Relaxed structures from a DFT study of benzaldehyde adsorbed on bare α-MoO3(010)

They can include metastable forms and reference structures, such as a clean host or a free molecule. Learned potentials proposed many of the starting structures, and made any amorphous part.

A slab (C7H6Mo18O55), relaxed in r2SCAN+rVV10 with the first 27 atoms held:
86
Lattice="11.0355 0 0 0 11.7096 0 0 0 27" pbc="T T F"
O 2.753 3.767 5
O 6.432 3.767 5
O 10.111 3.767 5
O 2.753 7.671 5
O 6.432 7.671 5
O 10.111 7.671 5
O 2.753 11.574 5
O 6.432 11.574 5
O 10.111 11.574 5
Mo 2.754 3.602 6.657
Mo 6.432 3.602 6.657
Mo 10.111 3.602 6.657
Mo 2.754 7.505 6.657
Mo 6.432 7.505 6.657
Mo 10.111 7.505 6.657
Mo 2.754 11.409 6.657
Mo 6.432 11.409 6.657
Mo 10.111 11.409 6.657
O 2.754 1.868 6.876
O 6.432 1.868 6.876
O 10.111 1.868 6.876
O 2.754 5.771 6.876
O 6.432 5.771 6.876
O 10.111 5.771 6.876
O 2.754 9.674 6.876
O 6.432 9.674 6.876
O 10.111 9.674 6.876
O 4.597 0 7.203
O 8.268 -0.001 7.203
O 0.915 3.901 7.187
O 4.597 3.895 7.198
O 8.268 3.895 7.198
O 0.915 7.803 7.194
O 4.592 7.805 7.192
O 8.272 7.804 7.191
O 0.915 11.707 7.184
O 2.747 3.904 9.008
O 10.118 3.905 9.009
O 2.753 7.797 9.03
O 6.432 7.797 9.018
O 10.111 7.797 9.029
O 2.749 11.7 9.001
O 10.115 11.7 9.002
O 6.432 0 9.063
O 6.432 3.889 9.089
O 0.914 2.027 9.332
O 0.915 5.935 9.344
O 4.6 5.927 9.309
O 8.264 5.927 9.308
O 0.915 9.829 9.332
O 4.596 9.824 9.329
O 8.269 9.824 9.329
O 4.556 2.03 9.381
O 8.309 2.03 9.38
Mo 0.914 0.292 9.547
Mo 4.584 0.294 9.573
Mo 8.28 0.295 9.574
Mo 0.915 4.198 9.555
Mo 4.582 4.199 9.58
Mo 8.282 4.199 9.58
Mo 0.914 8.096 9.564
Mo 4.594 8.093 9.554
Mo 8.27 8.093 9.554
O 0.915 0.123 11.207
O 4.466 0.056 11.22
O 8.395 0.056 11.221
O 0.915 4.024 11.214
O 4.466 4.106 11.239
O 8.396 4.108 11.239
O 0.914 7.941 11.224
O 4.607 7.924 11.215
O 8.258 7.923 11.214
O 6.436 2.103 11.593
C 6.41 1.695 12.739
H 6.402 0.605 12.939
H 6.441 4.395 12.878
C 6.383 2.534 13.937
C 6.401 3.929 13.852
H 6.382 5.768 14.95
C 6.368 4.686 15.01
H 6.32 0.825 15.236
C 6.333 1.909 15.185
C 6.3 2.67 16.343
C 6.317 4.058 16.253
H 6.291 4.655 17.156
H 6.26 2.188 17.312

A slab (C7H6Mo18O55), relaxed in r2SCAN+rVV10 with the first 27 atoms held:
86
Lattice="11.0355 0 0 0 11.7096 0 0 0 27" pbc="T T F"
O 2.753 3.767 5
O 6.432 3.767 5
O 10.111 3.767 5
O 2.753 7.671 5
O 6.432 7.671 5
O 10.111 7.671 5
O 2.753 11.574 5
O 6.432 11.574 5
O 10.111 11.574 5
Mo 2.754 3.602 6.657
Mo 6.432 3.602 6.657
Mo 10.111 3.602 6.657
Mo 2.754 7.505 6.657
Mo 6.432 7.505 6.657
Mo 10.111 7.505 6.657
Mo 2.754 11.409 6.657
Mo 6.432 11.409 6.657
Mo 10.111 11.409 6.657
O 2.754 1.868 6.876
O 6.432 1.868 6.876
O 10.111 1.868 6.876
O 2.754 5.771 6.876
O 6.432 5.771 6.876
O 10.111 5.771 6.876
O 2.754 9.674 6.876
O 6.432 9.674 6.876
O 10.111 9.674 6.876
O 0.923 -0.001 7.208
O 4.585 0 7.208
O 0.916 3.896 7.196
O 4.591 3.897 7.196
O 8.271 3.901 7.193
O 0.914 7.803 7.193
O 4.594 7.803 7.193
O 8.271 7.802 7.195
O 8.271 11.708 7.171
O 6.434 3.907 9.025
O 10.109 3.907 9.025
O 2.754 7.798 9.019
O 6.431 7.795 9.034
O 10.112 7.795 9.034
O 6.445 11.701 8.973
O 10.098 11.701 8.973
O 2.754 3.888 9.061
O 2.754 11.706 9.109
O 8.271 2.032 9.33
O 0.923 5.925 9.323
O 4.585 5.925 9.323
O 8.271 5.933 9.348
O 0.914 9.825 9.331
O 4.593 9.825 9.331
O 8.272 9.827 9.326
O 0.878 2.03 9.371
O 4.63 2.03 9.371
Mo 8.272 0.295 9.535
Mo 0.893 0.296 9.572
Mo 4.614 0.296 9.572
Mo 0.912 4.194 9.582
Mo 4.596 4.194 9.582
Mo 8.272 4.197 9.562
Mo 0.916 8.094 9.558
Mo 4.591 8.094 9.558
Mo 8.272 8.096 9.565
O 0.679 0.067 11.209
O 4.83 0.067 11.209
O 8.272 0.116 11.193
O 8.271 4.026 11.222
O 0.857 4.086 11.244
O 4.652 4.087 11.244
O 0.936 7.933 11.22
O 4.572 7.933 11.22
O 8.271 7.947 11.226
O 2.754 1.873 11.554
H 2.749 11.064 12.393
C 2.767 2.05 12.759
H 2.772 3.082 13.162
C 2.768 11.349 13.435
C 2.778 0.997 13.773
H 2.773 9.338 14.167
C 2.781 10.389 14.43
C 2.802 1.376 15.118
H 2.81 2.431 15.371
C 2.804 10.775 15.768
C 2.815 0.413 16.115
H 2.815 10.021 16.546
H 2.833 0.707 17.157

A slab (C7H6Mo18O55), relaxed in r2SCAN+rVV10 with the first 27 atoms held:
86
Lattice="11.0355 0 0 0 11.7096 0 0 0 27" pbc="T T F"
O 2.753 3.767 5
O 6.432 3.767 5
O 10.111 3.767 5
O 2.753 7.671 5
O 6.432 7.671 5
O 10.111 7.671 5
O 2.753 11.574 5
O 6.432 11.574 5
O 10.111 11.574 5
Mo 2.754 3.602 6.657
Mo 6.432 3.602 6.657
Mo 10.111 3.602 6.657
Mo 2.754 7.505 6.657
Mo 6.432 7.505 6.657
Mo 10.111 7.505 6.657
Mo 2.754 11.409 6.657
Mo 6.432 11.409 6.657
Mo 10.111 11.409 6.657
O 2.754 1.868 6.876
O 6.432 1.868 6.876
O 10.111 1.868 6.876
O 2.754 5.771 6.876
O 6.432 5.771 6.876
O 10.111 5.771 6.876
O 2.754 9.674 6.876
O 6.432 9.674 6.876
O 10.111 9.674 6.876
O 8.276 0.001 7.204
O 0.912 3.897 7.198
O 4.593 3.902 7.193
O 8.274 3.892 7.194
O 0.916 7.805 7.193
O 4.592 7.803 7.194
O 8.271 7.806 7.187
O 0.91 11.708 7.202
O 4.592 11.707 7.183
O 2.759 3.903 9.02
O 6.429 3.906 9.02
O 2.754 7.799 9.029
O 6.428 7.797 9.025
O 10.114 7.798 9.019
O 2.76 11.701 9.008
O 6.423 11.699 8.995
O 10.11 0.008 9.073
O 10.11 3.886 9.077
O 4.594 2.028 9.327
O 0.909 5.924 9.319
O 8.28 5.933 9.278
O 0.913 9.831 9.342
O 4.592 9.832 9.337
O 8.273 9.821 9.316
O 0.947 2.032 9.363
O 8.231 2.031 9.406
O 4.591 5.932 9.352
Mo 4.594 0.293 9.548
Mo 8.272 8.092 9.549
Mo 0.923 0.298 9.579
Mo 8.259 0.29 9.571
Mo 0.921 4.195 9.58
Mo 4.594 4.195 9.56
Mo 8.266 4.208 9.577
Mo 0.914 8.097 9.557
Mo 4.593 8.098 9.564
O 8.145 0.028 11.212
O 1.028 0.096 11.229
O 4.606 0.134 11.21
O 4.598 4.013 11.219
O 0.998 4.085 11.242
O 8.193 4.159 11.24
O 0.909 7.922 11.216
O 4.594 7.941 11.224
O 8.277 7.923 11.208
O 10.005 2.027 11.7
H 7.554 2.016 12.595
C 10.232 2.188 12.883
H 0.243 2.256 13.245
C 7.848 2.21 13.617
C 9.209 2.317 13.922
H 5.851 2.272 14.384
C 6.905 2.353 14.618
C 9.611 2.563 15.236
H 10.67 2.644 15.46
C 7.313 2.603 15.927
C 8.665 2.708 16.239
H 6.571 2.718 16.709
H 8.974 2.903 17.258

A slab (C7H6Mo18O55), relaxed in r2SCAN+rVV10 with the first 27 atoms held:
86
Lattice="11.0355 0 0 0 11.7096 0 0 0 27" pbc="T T F"
O 2.753 3.767 5
O 6.432 3.767 5
O 10.111 3.767 5
O 2.753 7.671 5
O 6.432 7.671 5
O 10.111 7.671 5
O 2.753 11.574 5
O 6.432 11.574 5
O 10.111 11.574 5
Mo 2.754 3.602 6.657
Mo 6.432 3.602 6.657
Mo 10.111 3.602 6.657
Mo 2.754 7.505 6.657
Mo 6.432 7.505 6.657
Mo 10.111 7.505 6.657
Mo 2.754 11.409 6.657
Mo 6.432 11.409 6.657
Mo 10.111 11.409 6.657
O 2.754 1.868 6.876
O 6.432 1.868 6.876
O 10.111 1.868 6.876
O 2.754 5.771 6.876
O 6.432 5.771 6.876
O 10.111 5.771 6.876
O 2.754 9.674 6.876
O 6.432 9.674 6.876
O 10.111 9.674 6.876
O 4.591 0 7.167
O 8.274 0 7.167
O 0.915 3.896 7.2
O 4.593 3.902 7.195
O 8.271 3.901 7.195
O 0.915 7.805 7.201
O 4.592 7.798 7.198
O 8.273 7.798 7.198
O 0.915 11.708 7.26
O 2.779 0.003 8.945
O 10.088 0.005 8.949
O 2.753 3.888 9.027
O 6.432 3.906 9.041
O 10.113 3.886 9.026
O 2.748 7.801 9.036
O 6.432 7.785 9.037
O 10.117 7.799 9.035
O 6.433 11.706 8.957
O 0.92 1.976 9.336
O 4.597 2.035 9.335
O 8.267 2.035 9.335
O 0.915 5.928 9.334
O 4.599 9.823 9.327
O 8.267 9.822 9.326
O 4.582 5.921 9.355
O 8.283 5.921 9.353
O 0.912 9.832 9.394
Mo 4.598 0.295 9.533
Mo 8.269 0.295 9.533
Mo 0.915 4.193 9.547
Mo 0.917 0.257 9.588
Mo 4.591 4.184 9.574
Mo 8.274 4.184 9.573
Mo 0.914 8.087 9.574
Mo 4.594 8.094 9.565
Mo 8.271 8.094 9.565
O 1.989 0.129 11.192
O 4.71 0.112 11.186
O 8.162 0.112 11.186
O 10.89 0.161 11.2
O 0.914 4.022 11.204
O 4.584 4.018 11.234
O 8.281 4.019 11.233
O 0.914 7.899 11.232
O 4.589 7.943 11.227
O 8.276 7.942 11.226
C 0.926 0.158 12.112
H 0.913 10.943 12.706
C 0.951 1.397 12.963
H 3.096 1.52 12.974
H 9.844 1.53 13.082
C 2.17 1.967 13.317
C 10.789 1.972 13.379
C 2.188 3.12 14.091
C 10.816 3.125 14.153
H 3.136 3.573 14.354
H 9.885 3.582 14.466
C 0.996 3.699 14.508
H 1.013 4.604 15.102
